Relaxed structures from a DFT study of O on N's site in TiN (Fm-3m)

They can include metastable forms and reference structures, such as a clean host or a free molecule. Learned potentials proposed many of the starting structures, and made any amorphous part.

A periodic cell (N63OTi64), relaxed in PBEsol:
128
Lattice="0 8.4076 8.4076 8.4076 0 8.4076 8.4076 8.4076 0" pbc="T T T"
Ti 0.025 0.025 0.024
Ti 4.178 4.177 0.024
O 2.102 2.101 2.1
N 4.194 4.194 2.101
Ti 6.298 4.222 2.101
Ti 4.222 6.297 2.101
N 6.305 6.305 2.101
Ti 8.388 6.312 2.101
Ti 6.313 8.388 2.101
N 8.416 8.416 2.101
Ti 4.178 0.025 4.177
N 4.194 2.101 4.193
Ti 6.298 2.101 4.221
Ti 0.025 4.177 4.177
N 2.101 4.194 4.194
Ti 4.178 4.177 4.177
N 6.308 4.204 4.204
Ti 2.101 6.297 4.222
N 4.205 6.307 4.204
Ti 6.305 6.305 4.221
N 8.406 6.302 4.204
Ti 10.509 6.312 4.222
N 6.303 8.405 4.204
Ti 8.433 8.432 4.177
N 10.509 8.416 4.193
Ti 6.313 10.509 4.222
N 8.416 10.509 4.194
Ti 10.509 10.509 4.304
Ti 4.222 2.101 6.297
N 6.305 2.101 6.304
Ti 8.388 2.101 6.312
Ti 2.102 4.222 6.297
N 4.205 4.204 6.307
Ti 6.305 4.222 6.304
N 8.406 4.204 6.302
Ti 10.509 4.222 6.312
N 2.101 6.305 6.304
Ti 4.222 6.305 6.304
N 6.305 6.305 6.304
Ti 8.388 6.305 6.304
N 10.509 6.305 6.304
Ti 2.102 8.388 6.312
N 4.205 8.405 6.302
Ti 6.305 8.388 6.304
N 8.406 8.405 6.307
Ti 10.509 8.388 6.297
N 12.613 8.405 6.307
Ti 4.222 10.509 6.312
N 6.305 10.509 6.304
Ti 8.388 10.509 6.297
N 10.509 10.509 6.316
N 8.406 12.612 6.307
Ti 6.313 2.101 8.387
N 8.416 2.101 8.415
N 6.303 4.204 8.405
Ti 8.433 4.177 8.432
N 10.509 4.194 8.416
Ti 2.101 6.312 8.387
N 4.205 6.302 8.405
Ti 6.305 6.305 8.388
N 8.406 6.307 8.405
Ti 10.509 6.297 8.387
N 12.613 6.307 8.405
N 2.102 8.416 8.416
Ti 4.178 8.432 8.432
N 6.308 8.405 8.405
Ti 8.433 8.433 8.433
N 10.509 8.406 8.406
Ti 12.585 8.433 8.433
N 14.711 8.405 8.405
N 4.194 10.509 8.416
Ti 6.298 10.508 8.387
N 8.407 10.509 8.406
Ti 10.509 10.508 8.366
N 12.611 10.509 8.406
N 6.308 12.612 8.405
Ti 8.434 12.584 8.433
N 10.509 12.611 8.406
Ti 12.585 12.584 8.433
N 8.406 14.71 8.405
Ti 6.313 4.222 10.508
N 8.416 4.194 10.508
Ti 10.509 4.304 10.508
Ti 4.222 6.312 10.508
N 6.305 6.305 10.508
Ti 8.388 6.297 10.508
N 10.509 6.316 10.508
N 4.194 8.416 10.508
Ti 6.298 8.388 10.508
N 8.407 8.406 10.508
Ti 10.509 8.367 10.508
N 12.611 8.406 10.508
Ti 4.305 10.508 10.508
N 6.317 10.509 10.508
Ti 8.367 10.508 10.508
N 10.509 10.509 10.508
Ti 12.651 10.509 10.508
N 14.702 10.508 10.508
Ti 16.714 10.509 10.508
N 8.407 12.611 10.508
N 12.611 12.611 10.508
Ti 10.509 12.651 10.508
N 10.509 14.701 10.508
Ti 10.509 16.713 10.508
N 8.406 6.307 12.612
N 6.308 8.405 12.612
Ti 8.434 8.433 12.584
N 10.509 8.406 12.61
Ti 12.585 8.433 12.584
N 8.407 10.509 12.61
N 12.611 10.509 12.61
Ti 8.434 12.584 12.584
N 10.509 12.611 12.61
Ti 12.585 12.584 12.584
N 14.711 12.612 12.612
N 12.613 14.71 12.612
Ti 14.713 14.712 12.629
Ti 10.509 10.509 12.65
N 8.406 8.405 14.71
N 10.509 10.509 14.701
N 12.613 12.612 14.71
Ti 14.713 12.629 14.712
Ti 12.63 14.712 14.712
N 14.713 14.712 14.712
Ti 16.796 14.712 14.712
Ti 14.713 16.796 14.712
Ti 10.509 10.509 16.712
Ti 14.713 14.712 16.795
